Relaxed point defects in TiSi9N16Ge2 (Pm)

Each is one defect in a periodic cell, named by the atoms that it adds and removes. Nearby atoms may have rearranged, and its site needn't be the most stable one. Unless it was free, the lattice is the bulk crystal's, which may come from another functional.

One interstitial N atom (Ge8N65Si36Ti4, charge +2, atomic moments summing to 0.7 μB), loosely relaxed in r2SCAN:
113
Lattice="3.8757 5.908 -6.6696 3.8757 -5.908 -6.6696 -11.7281 0 -6.6543" pbc="T T T"
Si -3.692 -0.014 -17.278
N -3.782 -0.002 -15.558
N -1.021 -0.038 -15.533
N -6.523 -1.266 -15.358
N -6.125 2.985 -15.32
Ti -5.562 -2.812 -14.902
Si 2.16 -0.048 -14.886
Ti -5.548 0.239 -14.883
Si -2.435 -3.011 -14.5
Si -2.417 -0.058 -14.496
Si 5.058 0.014 -14.481
Si -2.224 2.817 -14.505
Ti -4.628 3.812 -14.457
N -2.437 -1.533 -13.557
N -2.362 1.402 -13.524
N 2.273 -0.038 -13.15
N -5.328 -2.975 -13.022
N -5.319 0.013 -13.002
N -5.245 2.958 -12.883
Si -5.3 -4.495 -12.176
Si 2.311 -1.508 -12.193
Si 2.291 1.444 -12.235
Si -5.304 -1.492 -12.118
Si -5.295 1.456 -12.047
Si -5.349 4.427 -11.983
Si -2.297 -4.486 -11.824
Si -2.296 -1.529 -11.812
Ge 5.444 -1.465 -11.75
Si -2.291 1.414 -11.774
Ge 5.454 1.487 -11.787
Si -2.327 4.371 -11.761
N -1.474 -3.011 -11.372
N -1.475 2.91 -11.351
N -1.469 -0.06 -11.337
N -6.751 -4.496 -11.2
N -6.77 -1.499 -11.166
N 3.704 -1.501 -11.157
N 6.396 0.017 -11.221
N 3.694 1.461 -11.216
N -3.901 -4.502 -11.144
N -3.895 -1.513 -11.114
N 0.926 -1.511 -11.125
N -6.782 1.431 -11.108
N -3.882 1.418 -11.058
N 0.933 1.444 -11.118
N -6.808 4.407 -11.095
N -3.904 4.436 -11.043
Si -7.508 -3.013 -10.678
Si 0.106 -2.986 -10.632
Si -7.548 -0.054 -10.606
Si 0.115 -0.04 -10.623
Si -7.571 2.916 -10.607
Si 0.109 2.918 -10.61
Si -4.063 -4.508 -9.417
Si -4.066 -1.51 -9.4
Ge 3.331 1.539 -9.447
Ge 3.478 -1.416 -9.349
Si -4.105 1.433 -9.345
Si -4.106 4.389 -9.328
N -7.441 -3.062 -8.939
N -4.761 -3.01 -8.86
N -0.146 -2.966 -8.911
N -7.718 -0.201 -8.856
N -4.913 -0.063 -8.861
N -0.128 -0.008 -8.899
N -7.666 2.863 -8.897
N -0.172 2.924 -8.892
N -0.132 5.869 -8.916
N 2.58 -2.876 -8.783
N 2.62 0.052 -8.75
N -4.902 2.907 -8.849
N 2.503 2.994 -8.814
N -2.498 -4.49 -8.707
N -10.503 -1.667 -8.68
N -2.508 -1.498 -8.689
N -10.514 1.647 -8.723
N 5.064 1.794 -8.745
N -2.541 1.436 -8.641
N -2.533 4.39 -8.649
Ti -9.615 0.1 -8.434
Si -1.735 -2.992 -8.239
Si -1.716 -0.032 -8.218
Si -1.749 2.915 -8.196
Si 1.178 -2.922 -7.82
Si -6.295 -0.061 -7.828
Si 1.196 0.024 -7.809
Si 1.143 2.97 -7.791
N 1.222 -4.409 -6.927
N -6.409 -1.593 -6.891
N 1.241 -1.447 -6.897
N -6.321 1.406 -6.898
N 1.243 1.49 -6.886
N 1.225 4.45 -6.898
N -1.627 -2.988 -6.499
N -1.611 -0.036 -6.48
N -1.601 2.923 -6.464
N -9.216 -0.114 -6.442
Si -1.581 -1.516 -5.562
Si -1.587 1.441 -5.547
Ge 1.58 -1.488 -5.087
Ge 1.546 1.486 -5.066
N -5.341 -0.063 -4.727
N 2.585 -2.959 -4.632
N 2.521 2.956 -4.554
N -0.178 -1.523 -4.524
N -0.202 1.435 -4.513
N -2.936 -1.515 -4.443
N 2.457 0 -4.38
N -2.952 1.44 -4.448
Si -3.77 -0.039 -3.969
Ge -0.559 -1.454 -2.759
Ge -0.506 1.551 -2.732
N -1.24 0.042 -2.058

One interstitial N atom (Ge8N65Si36Ti4, charge -2, atomic moments summing to 0.7 μB), loosely relaxed in r2SCAN:
113
Lattice="3.8757 5.908 -6.6696 3.8757 -5.908 -6.6696 -11.7281 0 -6.6543" pbc="T T T"
Si -3.677 -0.012 -17.255
N -6.181 1.477 -16.165
N 3.729 0.003 -15.565
N -3.844 -0.022 -15.546
N -1.045 -0.004 -15.474
N -6.594 -1.465 -15.338
Si 2.148 0.001 -14.863
Ti -5.563 -2.927 -14.843
Ti -5.7 0.097 -14.813
Ti -5.696 2.852 -14.816
Si -2.448 -2.957 -14.467
Si -2.503 -0.005 -14.484
Si 5.079 0.021 -14.47
Si -2.501 2.956 -14.484
N -7.049 1.472 -14.193
N -2.455 -1.484 -13.514
N -2.469 1.476 -13.524
N 2.274 -0.005 -13.133
N -5.321 -2.956 -12.944
N -5.233 -0.015 -12.921
N -5.234 2.964 -12.922
Si 2.334 -1.476 -12.195
Si 2.321 1.474 -12.175
Si -5.297 1.475 -12.059
Si -5.323 -4.434 -12.043
Si -5.29 -1.474 -12.04
Si -5.291 4.423 -12.04
Si -2.315 -4.433 -11.765
Si -2.313 -1.482 -11.773
Ge 5.494 -1.481 -11.808
Si -2.318 1.475 -11.783
Si -2.313 4.432 -11.773
Ge 5.467 1.474 -11.604
N 6.552 -0.041 -11.486
N -1.472 -2.958 -11.333
N -1.483 -0.006 -11.342
N -1.483 2.956 -11.342
N 3.741 -1.5 -11.193
N 0.884 1.475 -11.166
N 3.67 1.473 -11.154
N -6.743 -4.433 -11.056
N -6.731 -1.466 -11.072
N 0.928 -1.483 -11.133
N -6.744 1.475 -11.092
N -6.731 4.417 -11.072
N -3.901 -4.434 -11.043
N -3.884 -1.506 -11.028
N -3.885 1.475 -11.03
N -3.884 4.453 -11.028
Si 0.116 -2.956 -10.614
Si -7.552 -2.945 -10.586
Si -7.531 0.003 -10.591
Si 0.11 0.002 -10.632
Si -7.531 2.948 -10.591
Si 0.11 2.948 -10.632
Ge 3.442 -1.472 -9.389
Si -4.136 -4.434 -9.322
Si -4.119 -1.486 -9.318
Si -4.109 1.475 -9.326
Si -4.119 4.435 -9.318
Ge 3.626 1.474 -9.242
N -0.146 -2.959 -8.895
N -7.718 -2.931 -8.876
N -7.657 0.016 -8.879
N -0.157 0.003 -8.912
N 2.545 0.01 -8.916
N -7.658 2.937 -8.879
N -0.157 2.948 -8.912
N 2.547 2.939 -8.913
N -4.92 -2.955 -8.805
N 2.575 -2.962 -8.825
N -4.894 -0.001 -8.803
N -4.895 2.951 -8.803
N -10.468 -1.495 -8.67
N -10.427 1.474 -8.653
N -2.544 -4.433 -8.637
N -2.537 -1.481 -8.625
N -2.535 1.475 -8.623
N -2.537 4.43 -8.625
Si -1.727 -2.959 -8.194
Ti -9.438 -0.032 -8.173
Si -1.727 -0.003 -8.196
Si -1.726 2.953 -8.196
Si 1.216 0.003 -7.866
Si 1.217 2.948 -7.866
Si 1.204 -2.979 -7.8
Si -6.323 0 -7.798
N 1.23 -4.433 -6.876
N 1.235 -1.461 -6.949
N 1.261 1.475 -6.94
N 1.235 4.412 -6.949
N -6.331 -1.472 -6.845
N -6.322 1.475 -6.84
N -1.601 -2.955 -6.463
N -1.589 0 -6.46
N -1.589 2.948 -6.46
N -9.196 -0.004 -6.275
Si -1.542 -1.483 -5.526
Si -1.545 1.474 -5.517
Ge 1.619 -1.478 -5.138
Ge 1.606 1.475 -5.117
N 2.678 -2.919 -4.818
N -5.348 0 -4.664
N 2.564 0.003 -4.582
N 2.564 2.946 -4.582
N -2.948 -1.476 -4.464
N -0.134 -1.462 -4.524
N -2.945 1.475 -4.455
N -0.142 1.473 -4.503
Si -3.759 -0.002 -3.945
Ge -0.433 -1.488 -2.72
Ge -0.401 1.474 -2.688
N -1.3 0.002 -2.156

One interstitial Ti atom (Ge8N64Si36Ti5, charge +4), loosely relaxed in r2SCAN:
113
Lattice="3.8757 5.908 -6.6696 3.8757 -5.908 -6.6696 -11.7281 0 -6.6543" pbc="T T T"
Si -3.628 0.009 -17.3
N -3.74 0.014 -15.587
N -1.008 -0.004 -15.574
N 3.722 -0.004 -15.557
N -6.478 -1.499 -15.445
Ti -5.514 -0.007 -14.951
N -6.819 1.475 -14.996
Ti -5.511 2.955 -14.953
Ti -5.505 -2.98 -14.92
Si 2.129 -0.005 -14.869
Si -2.396 -2.957 -14.528
Si -2.377 -0.001 -14.509
Si 5.031 0.005 -14.463
Si -2.375 2.952 -14.508
N -2.414 -1.482 -13.578
N -2.405 1.476 -13.559
N -5.335 -0.016 -13.052
N 2.258 -0.011 -13.121
N -5.336 2.963 -13.052
N -5.307 -2.976 -13.039
Si 2.311 -1.48 -12.17
Si -5.199 1.474 -12.158
Si 2.3 1.474 -12.223
Si -5.272 -4.434 -12.105
Si -5.27 -1.506 -12.127
Si -5.27 4.453 -12.127
Si -2.279 -4.433 -11.832
Si -2.269 -1.482 -11.831
Si -2.248 1.475 -11.819
Ge 5.489 1.476 -11.768
Si -2.269 4.431 -11.831
Ge 5.443 -1.455 -11.74
N -1.451 -2.954 -11.377
N -1.427 -0.002 -11.365
N -6.831 1.474 -11.391
N -1.427 2.951 -11.365
N -6.756 -4.433 -11.18
N -6.737 -1.502 -11.186
N 3.723 1.474 -11.199
N -6.737 4.452 -11.185
N -3.869 -4.434 -11.113
N -3.868 -1.47 -11.131
N 3.703 -1.47 -11.101
N 6.398 0.005 -11.136
N -3.855 1.474 -11.116
N -3.869 4.417 -11.131
N 0.964 -1.481 -11.05
N 1.023 1.475 -10.997
Si -7.49 -0.038 -10.672
Si -7.487 2.988 -10.671
Si -7.503 -2.967 -10.63
Si 0.098 -2.957 -10.605
Si 0.125 -0.008 -10.596
Si 0.125 2.958 -10.596
Ge 3.338 1.476 -9.471
Si -4.086 -4.434 -9.393
Si -4.093 -1.48 -9.406
Si -4.089 1.474 -9.388
Si -4.094 4.428 -9.406
Ge 3.481 -1.485 -9.284
N -10.317 1.474 -9.062
N -7.628 0.016 -8.977
N -7.628 2.936 -8.977
N -7.613 -2.968 -8.917
N -4.882 -2.955 -8.903
N -0.153 -2.953 -8.887
N -4.901 0.001 -8.928
N -0.137 0.016 -8.866
N -4.9 2.947 -8.927
N -0.136 2.935 -8.866
N -10.353 -1.462 -8.777
N -2.534 -1.475 -8.665
N -2.534 4.423 -8.665
N -2.534 -4.434 -8.647
N 2.644 -2.944 -8.644
N -2.533 1.474 -8.647
N 2.715 0.035 -8.475
N 2.716 2.917 -8.474
Ti -9.381 0.02 -8.25
Si -1.747 -2.954 -8.2
Si -1.75 -0.007 -8.195
Si -1.749 2.957 -8.195
Si -6.272 -0.001 -7.859
Si 1.156 -2.963 -7.793
Si 1.124 -0.033 -7.736
Si 1.123 2.983 -7.735
N 1.206 -4.433 -6.884
N -6.289 -1.474 -6.908
N 1.161 -1.506 -6.86
N -6.299 1.475 -6.915
N 1.16 4.457 -6.86
N 1.379 1.475 -6.796
Ti 3.567 1.482 -6.751
N -1.617 -2.949 -6.451
N -1.578 -0.004 -6.453
N -1.577 2.952 -6.453
N -9.183 0.015 -6.37
Si -1.565 -1.479 -5.5
Si -1.63 1.474 -5.527
Ge 1.567 -1.505 -5.069
N 2.68 0.029 -4.882
N 2.684 2.922 -4.885
Ge 1.484 1.477 -4.793
N -5.328 -0.004 -4.707
N 2.523 -2.964 -4.465
N -0.275 1.474 -4.452
N -2.913 -1.478 -4.38
N -0.172 -1.49 -4.431
N -2.96 1.475 -4.417
Si -3.778 -0.002 -3.936
Ge -0.394 -1.473 -2.614
Ge -0.456 1.474 -2.633
N -1.232 -0.014 -1.973

One interstitial Ti atom (Ge8N64Si36Ti5, charge +3, atomic moments summing to 0.9 μB), loosely relaxed in r2SCAN:
113
Lattice="3.8757 5.908 -6.6696 3.8757 -5.908 -6.6696 -11.7281 0 -6.6543" pbc="T T T"
Si -3.634 0.005 -17.303
N -3.743 0.008 -15.592
N -1.007 -0.004 -15.561
N 3.722 -0.006 -15.565
N -6.491 -1.489 -15.423
N -6.752 1.477 -15.029
Ti -5.516 -2.973 -14.908
Ti -5.508 -0.007 -14.911
Si 2.133 -0.005 -14.87
Ti -5.506 2.958 -14.912
Si -2.404 -2.956 -14.522
Si -2.39 -0.001 -14.51
Si 5.034 0.001 -14.471
Si -2.388 2.95 -14.51
N -2.419 -1.482 -13.573
N -2.41 1.475 -13.558
N 2.271 -0.011 -13.125
N -5.304 -2.973 -13.026
N -5.288 -0.016 -13.027
N -5.29 2.963 -13.027
Si 2.319 -1.481 -12.174
Si 2.305 1.474 -12.218
Si -5.275 -4.434 -12.098
Si -5.267 -1.5 -12.114
Si -5.204 1.474 -12.133
Si -5.267 4.448 -12.114
Si -2.282 -4.434 -11.828
Si -2.276 -1.482 -11.827
Ge 5.45 -1.464 -11.752
Si -2.255 1.474 -11.818
Ge 5.492 1.476 -11.784
Si -2.276 4.43 -11.827
N -1.454 -2.955 -11.378
N -1.435 -0.004 -11.368
N -1.435 2.953 -11.369
N -6.793 1.475 -11.331
N -6.756 -4.433 -11.175
N -6.739 -1.493 -11.18
N 6.41 0.002 -11.182
N 3.73 1.473 -11.202
N -6.739 4.443 -11.18
N -3.87 -4.435 -11.106
N -3.867 -1.479 -11.115
N 0.961 -1.48 -11.066
N 3.711 -1.478 -11.113
N -3.849 1.474 -11.099
N -3.867 4.425 -11.115
N 0.993 1.475 -11.043
Si -7.49 -0.025 -10.661
Si -7.489 2.976 -10.66
Si -7.509 -2.963 -10.633
Si 0.1 -2.955 -10.613
Si 0.123 -0.005 -10.612
Si 0.123 2.955 -10.612
Ge 3.408 1.477 -9.455
Si -4.089 -4.434 -9.385
Si -4.094 -1.481 -9.394
Si -4.09 1.474 -9.379
Si -4.094 4.429 -9.394
Ge 3.477 -1.477 -9.296
N -7.635 0.012 -8.962
N -10.336 1.476 -9.013
N -7.635 2.938 -8.962
N -7.617 -2.966 -8.923
N -4.882 -2.956 -8.891
N -0.153 -2.951 -8.895
N -4.898 0 -8.911
N -0.142 0.016 -8.882
N -4.898 2.948 -8.91
N -0.142 2.934 -8.882
N -10.366 -1.467 -8.754
N 2.634 -2.94 -8.667
N -2.533 -1.476 -8.658
N -2.533 4.424 -8.658
N -2.532 -4.434 -8.646
N 2.69 0.038 -8.55
N -2.533 1.474 -8.641
N 2.691 2.914 -8.549
Si -1.742 -2.955 -8.201
Ti -9.391 0.017 -8.238
Si -1.745 -0.006 -8.197
Si -1.745 2.955 -8.197
Si -6.28 -0.002 -7.853
Si 1.159 -2.957 -7.802
Si 1.135 -0.025 -7.766
Si 1.134 2.976 -7.766
N 1.207 -4.432 -6.901
N -6.295 -1.477 -6.903
N 1.171 -1.495 -6.877
N -6.302 1.475 -6.909
N 1.17 4.446 -6.877
N 1.353 1.476 -6.812
Ti 3.496 1.481 -6.741
N -1.604 -2.95 -6.455
N -1.579 -0.004 -6.456
N -1.578 2.951 -6.456
N -9.179 0.012 -6.357
Si -1.556 -1.479 -5.505
Si -1.624 1.474 -5.53
Ge 1.575 -1.493 -5.082
N 2.661 0.034 -4.837
Ge 1.476 1.476 -4.798
N 2.663 2.918 -4.839
N -5.33 -0.004 -4.707
N 2.535 -2.958 -4.512
N -2.915 -1.479 -4.397
N -0.165 -1.485 -4.444
N -2.962 1.474 -4.427
N -0.278 1.473 -4.447
Si -3.776 -0.004 -3.944
Ge -0.398 -1.48 -2.627
Ge -0.459 1.474 -2.628
N -1.242 -0.018 -1.996

One interstitial Si atom (Ge8N64Si37Ti4, charge +4), loosely relaxed in r2SCAN:
113
Lattice="3.8757 5.908 -6.6696 3.8757 -5.908 -6.6696 -11.7281 0 -6.6543" pbc="T T T"
Si -3.455 -0.029 -17.405
Ti -5.403 0.251 -15.831
N -3.664 -0.088 -15.641
N -1 -0.014 -15.578
N 3.722 0 -15.569
N -3.827 2.774 -15.564
N -6.643 -1.207 -15.237
N -6.758 1.462 -15.043
Ti -5.52 -2.818 -14.901
Si 2.131 -0.007 -14.882
Ti -5.576 3.017 -14.836
Si -2.389 -2.982 -14.498
Si -2.328 -0.035 -14.481
Si 5.043 0.024 -14.497
Si -2.412 2.903 -14.499
Si -7.144 0.044 -14.087
N -2.414 -1.495 -13.557
N -2.424 1.428 -13.556
N 2.26 -0.004 -13.135
N -5.324 -2.934 -13.033
N -5.711 0.002 -13.049
N -5.304 2.945 -12.999
Si 2.281 -1.482 -12.217
Si 2.282 1.466 -12.208
Si -5.244 -4.414 -12.127
Si -5.35 -1.498 -12.082
Si -5.346 1.489 -12.074
Si -5.231 4.426 -12.11
Si -2.273 -4.447 -11.817
Si -2.296 -1.493 -11.805
Ge 5.44 -1.484 -11.779
Si -2.294 1.449 -11.804
Ge 5.421 1.52 -11.802
Si -2.27 4.405 -11.821
N -1.462 -2.96 -11.358
N -1.459 2.919 -11.364
N -1.458 -0.02 -11.341
N -6.732 -4.416 -11.201
N 3.701 -1.443 -11.176
N -6.722 4.38 -11.204
N -3.867 -4.417 -11.108
N -6.795 -1.51 -11.113
N -3.919 -1.444 -11.133
N 6.433 0.027 -11.128
N -3.915 1.415 -11.132
N 3.701 1.425 -11.147
N -6.79 1.478 -11.118
N -3.856 4.404 -11.1
N 0.973 -1.479 -11.048
N 0.977 1.462 -11.034
Si -7.545 -2.984 -10.61
Si 0.106 -2.967 -10.607
Si -7.546 -0.013 -10.586
Si 0.11 -0.011 -10.598
Si -7.529 2.949 -10.596
Si 0.104 2.951 -10.599
Si -4.089 -4.433 -9.392
Si -4.117 -1.481 -9.384
Ge 3.372 -1.485 -9.419
Si -4.11 1.449 -9.383
Ge 3.329 1.572 -9.396
Si -4.081 4.407 -9.385
N -4.918 -2.967 -8.901
N -0.152 -2.947 -8.886
N -7.671 -0.057 -8.887
N -4.916 -0.016 -8.885
N -0.092 -0.001 -8.866
N -7.634 2.948 -8.892
N -4.889 2.936 -8.892
N -0.165 2.951 -8.88
N -2.537 -4.434 -8.655
N 2.609 -2.922 -8.711
N -2.537 -1.482 -8.672
N -10.428 -1.422 -8.712
N -2.533 1.456 -8.675
N -10.391 1.608 -8.723
N 2.555 3.02 -8.741
N -2.535 4.419 -8.645
N 2.822 0.027 -8.391
Si -1.746 -2.959 -8.203
Si -1.729 -0.011 -8.202
Ti -9.438 0.079 -8.205
Si -1.754 2.938 -8.199
Si 1.159 -2.923 -7.797
Si -6.294 -0.03 -7.827
Si 1.139 2.981 -7.786
Si 1.141 0.021 -7.685
N 1.213 -4.414 -6.905
N -6.32 -1.521 -6.899
N -6.3 1.454 -6.889
N 1.224 4.47 -6.891
N 1.221 -1.479 -6.844
N 1.227 1.525 -6.848
N -1.603 -2.964 -6.455
N -1.579 -0.008 -6.459
N -1.604 2.944 -6.456
N -9.176 0.002 -6.325
Si -1.583 -1.484 -5.516
Si -1.575 1.468 -5.511
Ge 1.549 -1.471 -5.023
Ge 1.562 1.508 -5.025
N -5.336 -0.021 -4.703
N 2.592 0.012 -4.672
N 2.495 -2.977 -4.472
N -0.192 -1.496 -4.466
N -0.18 1.485 -4.462
N 2.521 3.003 -4.481
N -2.947 -1.487 -4.425
N -2.943 1.47 -4.424
Si -3.771 -0.008 -3.954
Ge -0.445 -1.421 -2.668
Ge -0.413 1.51 -2.657
N -1.259 0.049 -2.044

One interstitial Si atom (Ge8N64Si37Ti4, charge +3, atomic moments summing to 0.6 μB), loosely relaxed in r2SCAN:
113
Lattice="3.8757 5.908 -6.6696 3.8757 -5.908 -6.6696 -11.7281 0 -6.6543" pbc="T T T"
Si -3.49 -0.008 -17.378
Ti -5.462 0.083 -15.729
N -3.66 -0.04 -15.639
N -0.994 -0.002 -15.563
N 3.725 0.004 -15.564
N -3.801 2.869 -15.578
N -6.713 -1.285 -15.119
N -6.757 1.375 -15.037
Ti -5.541 -2.871 -14.879
Si 2.135 0 -14.877
Ti -5.569 2.943 -14.851
Si -2.403 -2.961 -14.507
Si -2.345 -0.011 -14.486
Si 5.054 0.014 -14.495
Si -2.414 2.935 -14.507
Si -7.144 0.009 -13.891
N -2.418 -1.479 -13.559
N -2.422 1.458 -13.559
N -5.522 0.003 -13.087
N 2.269 0.001 -13.132
N -5.294 -2.94 -13.022
N -5.286 2.949 -13.008
Si 2.287 -1.477 -12.207
Si 2.288 1.475 -12.203
Si -5.249 -4.422 -12.126
Si -5.301 -1.478 -12.098
Si -5.299 1.479 -12.096
Si -5.244 4.432 -12.12
Si -2.276 -4.433 -11.815
Si -2.287 -1.48 -11.809
Ge 5.434 -1.491 -11.774
Si -2.287 1.467 -11.809
Ge 5.428 1.514 -11.782
Si -2.275 4.421 -11.817
N -1.461 -2.95 -11.355
N -1.457 -0.006 -11.356
N -1.46 2.938 -11.357
N -6.742 -4.41 -11.21
N -6.783 -1.484 -11.162
N 3.705 -1.455 -11.169
N -6.783 1.477 -11.169
N 3.706 1.451 -11.157
N -6.74 4.403 -11.214
N -3.87 -4.419 -11.105
N 0.959 -1.473 -11.063
N -3.896 -1.445 -11.118
N 6.406 0.015 -11.077
N -3.894 1.437 -11.117
N 0.959 1.471 -11.06
N -3.865 4.419 -11.101
Si -7.537 -2.96 -10.623
Si 0.107 -2.958 -10.604
Si -7.544 -0.002 -10.6
Si 0.105 -0.001 -10.602
Si -7.529 2.953 -10.62
Si 0.107 2.957 -10.601
Si -4.089 -4.425 -9.387
Si -4.111 -1.474 -9.38
Ge 3.347 -1.49 -9.408
Si -4.107 1.467 -9.38
Ge 3.337 1.528 -9.396
Si -4.085 4.421 -9.384
N -4.911 -2.957 -8.9
N -0.153 -2.945 -8.88
N -7.641 -0.022 -8.899
N -4.903 -0.003 -8.884
N -0.142 0.003 -8.877
N -7.647 2.966 -8.91
N -4.898 2.951 -8.896
N -0.157 2.954 -8.878
N 2.562 2.995 -8.763
N -2.534 -4.427 -8.651
N 2.583 -2.952 -8.747
N -10.427 -1.488 -8.682
N -2.544 -1.477 -8.657
N -2.542 1.473 -8.658
N -10.412 1.56 -8.688
N 2.651 0.014 -8.621
N -2.533 4.427 -8.647
Si -1.745 -2.951 -8.197
Ti -9.424 0.031 -8.235
Si -1.748 -0.002 -8.195
Si -1.747 2.948 -8.196
Si 1.166 -2.936 -7.795
Si -6.284 -0.009 -7.827
Si 1.161 2.966 -7.791
Si 1.136 0.012 -7.745
N 1.235 -4.428 -6.898
N -6.303 -1.496 -6.893
N 1.237 -1.474 -6.863
N -6.295 1.475 -6.89
N 1.242 1.5 -6.864
N 1.241 4.457 -6.894
N -1.6 -2.955 -6.454
N -1.591 0 -6.454
N -1.601 2.952 -6.454
N -9.168 0.003 -6.345
Si -1.579 -1.477 -5.512
Si -1.577 1.476 -5.509
Ge 1.555 -1.467 -5.038
Ge 1.559 1.491 -5.037
N -5.338 -0.006 -4.696
N 2.509 -2.967 -4.496
N -0.185 -1.488 -4.472
N 2.528 0.01 -4.528
N -0.182 1.489 -4.47
N 2.515 2.988 -4.491
N -2.948 -1.479 -4.426
N -2.947 1.478 -4.425
Si -3.771 -0.001 -3.95
Ge -0.431 -1.449 -2.67
Ge -0.418 1.49 -2.665
N -1.262 0.022 -2.064

One interstitial Ge atom (Ge9N64Si36Ti4, charge +4), loosely relaxed in r2SCAN:
113
Lattice="3.8757 5.908 -6.6696 3.8757 -5.908 -6.6696 -11.7281 0 -6.6543" pbc="T T T"
Si -3.595 -0.001 -17.316
N -0.941 -0.012 -15.636
N 3.724 0.009 -15.52
N -3.678 0.062 -15.502
Ti -5.714 -0.106 -15.322
Ti -5.713 3.06 -15.327
Ti -5.562 -2.974 -14.919
Si 2.134 -0.005 -14.867
Si -2.388 -2.971 -14.53
Si -2.188 -0.124 -14.532
Si 5.042 0.014 -14.422
Ge -4.131 1.479 -14.161
N -2.319 -1.503 -13.557
N -2.363 1.478 -13.567
N -5.254 0.115 -13.168
N -5.256 2.837 -13.169
N 2.228 -0.001 -13.13
N -5.294 -2.944 -13.035
Si -5.246 -1.457 -12.18
Si 2.27 -1.478 -12.201
Si 2.273 1.477 -12.202
Si -5.245 4.41 -12.179
Si -5.262 -4.431 -12.146
Si -5.399 1.475 -12.028
Si -2.246 -4.431 -11.83
Si -2.235 -1.487 -11.801
Si -2.235 4.442 -11.801
Ge 5.404 -1.489 -11.704
Si -2.268 1.477 -11.678
Ge 5.413 1.476 -11.659
N -1.448 -2.959 -11.337
N -1.442 0.005 -11.347
N -1.442 2.95 -11.347
N -6.752 -4.431 -11.191
N -3.857 -4.432 -11.155
N -6.737 -1.46 -11.202
N 3.66 -1.464 -11.162
N -3.86 -1.431 -11.166
N 3.664 1.475 -11.151
N -6.737 4.413 -11.202
N -3.859 4.384 -11.165
N 0.935 -1.479 -11.065
N -6.83 1.477 -11.146
N -3.919 1.477 -11.123
N 0.942 1.477 -11.063
N 6.367 -0.016 -10.956
Si -7.469 -2.952 -10.646
Si 0.124 -2.962 -10.571
Si -7.57 -0.015 -10.623
Si 0.134 -0.002 -10.566
Si -7.57 2.969 -10.622
Si 0.133 2.957 -10.566
Si -4.024 -4.431 -9.455
Ge 3.286 -1.5 -9.391
Si -4.047 -1.434 -9.443
Si -4.1 1.477 -9.378
Ge 3.292 1.477 -9.375
Si -4.047 4.388 -9.443
N -4.816 -2.941 -8.967
N -0.152 -2.96 -8.85
N -7.636 -0.059 -8.913
N -4.895 0 -8.927
N -0.159 0 -8.857
N -7.635 3.016 -8.912
N -4.894 2.954 -8.927
N -0.158 2.957 -8.857
N -7.553 -3.011 -8.833
N 2.537 -2.982 -8.751
N 5.076 1.477 -8.761
N -2.526 -4.431 -8.663
N 5.013 -1.561 -8.702
N -2.526 -1.467 -8.677
N 2.542 -0.008 -8.733
N -10.455 1.477 -8.682
N -2.536 1.477 -8.685
N 2.542 2.964 -8.733
N -2.526 4.421 -8.677
Si -1.742 -2.949 -8.197
Ti -9.437 0.02 -8.249
Si -1.744 0.005 -8.188
Si -1.744 2.949 -8.188
Si -6.064 -2.828 -7.864
Si -6.264 0.019 -7.861
Si 1.166 -2.965 -7.752
Si 1.153 -0.002 -7.75
Si 1.153 2.958 -7.751
N -6.195 -1.449 -6.887
N -6.265 1.478 -6.911
N 1.219 1.478 -6.856
N 1.274 -4.43 -6.808
N 1.241 -1.491 -6.846
N 1.242 4.447 -6.847
N -1.648 -2.954 -6.461
N -1.636 0.003 -6.454
N -1.636 2.95 -6.455
N -9.169 -0.011 -6.366
Si -1.605 -1.476 -5.531
Si -1.589 1.477 -5.507
Ge 1.529 -1.465 -5.035
Ge 1.546 1.477 -5.045
N -5.324 0.005 -4.667
N -0.215 -1.493 -4.493
N 2.505 -0.007 -4.501
N -0.193 1.475 -4.472
N 2.504 2.96 -4.5
N -2.941 -1.475 -4.395
N -2.945 1.477 -4.405
N 2.492 -2.938 -4.286
Si -3.752 0.009 -3.901
Ge -0.59 -1.452 -2.721
Ge -0.466 1.478 -2.675
N -1.338 0.03 -2.08
N 1.138 -1.393 -2.033
